Relaxed structures: P63/mmc V2AlC(10-10) on R-3m CaGa2As2(11-20)

3 cells of V2AlC(10-10) on 2 of CaGa2As2(11-20), with [1-210] along [1-10-1]; the film is strained by +3.7% and −2.6% in the plane and +0.0% along its normal. The learned potential PET-MAD placed the film on the substrate, for up to three pairs of terminations. DFT then relaxed up to 6 Å on each side of the interface, with the rest of the substrate held and the rest of the film rigid, and the same atoms of each slab alone.

The interface (30 Al, 48 As, 30 C, 24 Ca, 48 Ga and 60 V atoms), relaxed in r2SCAN+rVV10:
240
Lattice="2.2956 8.2967 0 -13.7736 0 0 0 0 50.4" pbc="T T F"
As -8.13 1.868 7.122
As -1.244 1.868 7.122
As -10.244 6.44 7.113
As -3.357 6.44 7.113
Ca -10.333 0.003 7.337
Ca -3.446 0.003 7.337
Ga -6.114 2.981 7.595
Ga 0.772 2.981 7.595
Ga -12.251 5.299 7.581
Ga -5.364 5.299 7.581
Ca -6.89 0 9.119
Ca -0.003 0 9.119
Ga -9.244 5.369 9.143
Ga -2.357 5.369 9.143
As -11.467 1.905 9.223
As -4.58 1.905 9.223
Ga -9.12 2.933 9.151
Ga -2.233 2.933 9.151
As -6.891 6.387 9.208
As -0.004 6.387 9.208
As -8.052 1.905 11.217
As -1.165 1.905 11.217
Ga -12.666 2.927 11.23
Ga -5.779 2.927 11.23
Ga -5.703 5.376 11.224
Ga 1.184 5.376 11.224
As -10.313 6.39 11.214
As -3.426 6.39 11.214
Ca -8.035 8.291 11.227
Ca -1.148 8.291 11.227
Ca -6.887 0 13.193
Ca 0 0 13.193
As -11.478 1.917 13.193
As -4.591 1.917 13.193
Ga -9.182 2.937 13.193
Ga -2.296 2.937 13.193
Ga -9.182 5.36 13.193
Ga -2.296 5.36 13.193
As -6.887 6.379 13.193
As 0 6.379 13.193
Ca -10.33 0 15.181
Ca -3.443 0 15.181
As -8.035 1.917 15.181
As -1.148 1.917 15.181
Ga -12.626 2.937 15.181
Ga -5.739 2.937 15.181
Ga -5.739 5.36 15.181
Ga 1.148 5.36 15.181
As -10.33 6.379 15.181
As -3.443 6.379 15.181
Ca -6.887 0 17.169
Ca 0 0 17.169
As -11.478 1.917 17.169
As -4.591 1.917 17.169
Ga -9.182 2.937 17.169
Ga -2.296 2.937 17.169
Ga -9.182 5.36 17.169
Ga -2.296 5.36 17.169
As -6.887 6.379 17.169
As 0 6.379 17.169
Ca -10.33 0 19.157
Ca -3.443 0 19.157
As -8.035 1.917 19.157
As -1.148 1.917 19.157
Ga -12.626 2.937 19.157
Ga -5.739 2.937 19.157
Ga -5.739 5.36 19.157
Ga 1.148 5.36 19.157
As -10.33 6.379 19.157
As -3.443 6.379 19.157
Ca -6.887 0 21.145
Ca 0 0 21.145
As -11.478 1.917 21.145
As -4.591 1.917 21.145
Ga -9.182 2.937 21.145
Ga -2.296 2.937 21.145
Ga -9.182 5.36 21.145
Ga -2.296 5.36 21.145
As -6.887 6.379 21.145
As 0 6.379 21.145
Ca -10.33 0 23.133
Ca -3.443 0 23.133
As -8.035 1.917 23.133
As -1.148 1.917 23.133
Ga -12.626 2.937 23.133
Ga -5.739 2.937 23.133
Ga -5.739 5.36 23.133
Ga 1.148 5.36 23.133
As -10.33 6.379 23.133
As -3.443 6.379 23.133
Ca -0.054 0.106 25.128
As -4.585 1.909 25.1
Ga -9.209 2.945 25.056
Ga -2.281 2.909 25.132
Ga -2.244 5.327 25.093
Ga -9.231 5.363 25.116
As -6.918 6.381 25.132
As -0.001 6.399 25.12
As -11.51 1.933 25.17
Ca -4.491 8.063 25.191
As -7.966 1.752 26.807
Ga -5.617 5.301 27.004
As -10.46 6.486 27.025
Ca -3.446 0.067 27.134
Ga -5.771 2.87 27.097
Ga -12.707 3.031 27.099
As -3.275 6.014 27.203
Ca -7.934 8.209 27.229
As -1.247 2.092 27.315
Ga 0.933 5.482 27.279
Ga -8.836 3.094 28.488
Ga -2.727 3.608 28.972
Ga -10.041 5.221 29.011
As -11.348 1.915 29.096
As -4.757 2.022 29.154
As -6.008 6.693 29.172
Ca 2.167 8.268 29.21
As -0.101 6.535 29.305
Ca -2.904 7.31 29.804
Al -8.002 6.977 30.49
Al -9.232 1.503 30.564
Al -8.395 4.245 30.684
Ga -0.92 4.557 30.705
V -6.603 2.388 31.052
V -11.156 3.352 31.197
V -11.794 0.641 31.32
V -5.994 5.215 31.29
V -10.302 6.044 31.354
V -5.33 7.957 31.368
C -11.077 7.79 31.824
C -5.986 0.719 31.854
C -12.651 2.251 31.943
C -5.201 3.529 31.876
C -11.868 4.999 31.928
C -4.429 6.297 31.914
V -0.221 1.088 32.811
V -4.643 1.896 32.798
V 0.499 3.876 32.769
V -3.866 4.665 32.814
V 1.295 6.652 32.75
Al -9.73 0.108 32.914
Al -8.973 2.872 32.888
Al -8.146 5.691 32.944
V -3.122 7.444 32.888
Al -2.831 0.111 33.568
V -7.177 1.078 33.625
Al -2.07 2.844 33.597
V -6.404 3.819 33.606
Al -1.292 5.665 33.555
V -11.477 1.956 33.675
V -10.734 4.702 33.666
V -5.641 6.591 33.661
V -9.966 7.475 33.68
C -12.984 0.832 34.483
C -5.679 2.18 34.465
C -12.229 3.598 34.478
C -4.922 4.932 34.47
C -11.463 6.363 34.46
C -4.172 7.725 34.495
V -4.978 0.544 35.319
Al -9.328 1.509 35.31
V 0.089 2.476 35.311
V -4.219 3.3 35.31
Al -8.562 4.261 35.309
V 0.848 5.241 35.297
V -3.444 6.067 35.323
Al -7.803 7.041 35.325
V 1.61 8.002 35.311
V -11.875 0.548 36.123
Al -2.447 1.504 36.119
V -6.792 2.457 36.108
V -11.107 3.312 36.132
Al -1.682 4.269 36.109
V -6.031 5.224 36.113
V -10.344 6.08 36.116
Al -0.923 7.035 36.117
V -5.272 7.991 36.121
C -6.087 0.812 36.965
C -12.589 2.195 36.967
C -5.322 3.578 36.965
C -11.824 4.961 36.967
C -4.557 6.344 36.965
C -11.059 7.727 36.967
Al -9.716 0.124 37.781
V -0.294 1.074 37.806
V -4.606 1.935 37.803
Al -8.951 2.89 37.781
V 0.472 3.839 37.806
V -3.841 4.7 37.803
Al -8.186 5.656 37.781
V 1.237 6.605 37.806
V -3.076 7.466 37.803
Al -2.827 0.127 38.606
V -7.196 1.101 38.595
V -11.477 1.905 38.593
Al -2.062 2.893 38.606
V -6.431 3.866 38.595
V -10.712 4.671 38.593
Al -1.296 5.658 38.606
V -5.665 6.632 38.595
V -9.947 7.437 38.593
C -12.947 0.781 39.432
C -5.726 2.227 39.432
C -12.181 3.546 39.432
C -4.961 4.992 39.432
C -11.416 6.312 39.432
C -4.195 7.758 39.432
V -4.975 0.576 40.26
Al -9.331 1.504 40.286
V 0.078 2.432 40.268
V -4.21 3.341 40.26
Al -8.566 4.27 40.286
V 0.843 5.197 40.268
V -3.445 6.107 40.26
Al -7.801 7.035 40.286
V 1.608 7.963 40.268
Al -2.44 1.511 41.022
Al -1.675 4.276 41.022
Al -0.91 7.042 41.022
V -11.919 0.493 41.076
V -6.745 2.511 41.084
V -11.154 3.259 41.076
V -5.979 5.277 41.084
V -10.389 6.024 41.076
V -5.214 8.042 41.084
C -6.158 0.894 42.021
C -12.499 2.112 42.02
C -5.393 3.659 42.021
C -11.734 4.878 42.02
C -4.628 6.425 42.021
C -10.969 7.643 42.02
V -0.313 1.028 42.53
V -4.573 1.979 42.529
V 0.452 3.794 42.53
V -3.808 4.745 42.529
V 1.217 6.56 42.53
V -3.042 7.51 42.529
Al -2.826 0.126 43.347
Al -2.061 2.891 43.347
Al -1.295 5.657 43.347

The strained slab of P63/mmc V2AlC(10-10) alone (30 Al, 30 C and 60 V atoms), relaxed in r2SCAN+rVV10:
120
Lattice="2.2956 8.2967 0 -13.7736 0 0 0 0 25.92" pbc="T T F"
Al -9.33 1.484 6.43
Al -8.565 4.25 6.431
Al -7.8 7.015 6.431
V -11.799 0.544 7.345
V -6.862 2.426 7.345
V -11.033 3.309 7.345
V -6.097 5.191 7.345
V -10.268 6.075 7.345
V -5.332 7.957 7.345
C -6.021 0.741 7.852
C -12.639 2.228 7.852
C -5.256 3.507 7.852
C -11.874 4.994 7.852
C -4.491 6.272 7.852
C -11.109 7.759 7.852
V -0.22 1.08 8.793
V -4.667 1.889 8.793
V 0.545 3.845 8.793
V -3.902 4.654 8.793
V 1.311 6.611 8.793
V -3.137 7.42 8.793
Al -9.713 0.101 8.908
Al -8.948 2.866 8.907
Al -8.183 5.632 8.908
Al -2.826 0.102 9.572
V -7.171 1.049 9.648
V -11.49 1.919 9.649
Al -2.061 2.867 9.572
V -6.406 3.814 9.648
V -10.725 4.684 9.649
Al -1.296 5.633 9.572
V -5.641 6.58 9.648
V -9.959 7.45 9.649
C -12.987 0.809 10.473
C -5.675 2.159 10.472
C -12.222 3.574 10.473
C -4.91 4.925 10.472
C -11.456 6.34 10.473
C -4.144 7.69 10.472
V -4.973 0.516 11.307
Al -9.331 1.484 11.307
V 0.085 2.452 11.308
V -4.208 3.281 11.307
Al -8.566 4.25 11.307
V 0.85 5.218 11.308
V -3.442 6.047 11.307
Al -7.801 7.015 11.307
V 1.615 7.984 11.308
V -11.873 0.529 12.112
Al -2.444 1.485 12.114
V -6.79 2.438 12.11
V -11.108 3.295 12.112
Al -1.678 4.251 12.114
V -6.024 5.203 12.11
V -10.343 6.061 12.112
Al -0.913 7.016 12.114
V -5.259 7.969 12.11
C -6.081 0.792 12.96
C -12.584 2.175 12.962
C -5.316 3.558 12.96
C -11.819 4.941 12.962
C -4.551 6.323 12.96
C -11.053 7.706 12.962
Al -9.71 0.104 13.776
V -0.288 1.054 13.802
V -4.601 1.914 13.798
Al -8.945 2.87 13.776
V 0.477 3.819 13.802
V -3.836 4.68 13.798
Al -8.18 5.635 13.776
V 1.243 6.585 13.802
V -3.07 7.446 13.798
Al -2.821 0.107 14.602
V -7.19 1.081 14.59
V -11.471 1.885 14.589
Al -2.056 2.872 14.602
V -6.425 3.846 14.59
V -10.706 4.651 14.589
Al -1.291 5.638 14.602
V -5.66 6.612 14.59
V -9.941 7.416 14.589
C -12.941 0.76 15.427
C -5.72 2.206 15.427
C -12.176 3.526 15.427
C -4.955 4.972 15.427
C -11.411 6.292 15.427
C -4.19 7.737 15.427
V -4.969 0.555 16.256
Al -9.326 1.484 16.281
V 0.083 2.412 16.263
V -4.204 3.321 16.256
Al -8.561 4.25 16.281
V 0.849 5.177 16.263
V -3.439 6.086 16.256
Al -7.795 7.015 16.281
V 1.614 7.943 16.263
Al -2.434 1.491 17.017
Al -1.669 4.256 17.017
Al -0.904 7.022 17.017
V -11.913 0.473 17.072
V -6.739 2.491 17.079
V -11.148 3.239 17.072
V -5.974 5.257 17.079
V -10.383 6.004 17.072
V -5.209 8.022 17.079
C -6.152 0.874 18.017
C -12.494 2.092 18.016
C -5.387 3.639 18.017
C -11.729 4.857 18.016
C -4.622 6.405 18.017
C -10.963 7.623 18.016
V -0.307 1.008 18.526
V -4.567 1.959 18.524
V 0.458 3.774 18.526
V -3.802 4.725 18.524
V 1.223 6.539 18.526
V -3.037 7.49 18.524
Al -2.82 0.105 19.342
Al -2.055 2.871 19.342
Al -1.29 5.636 19.342
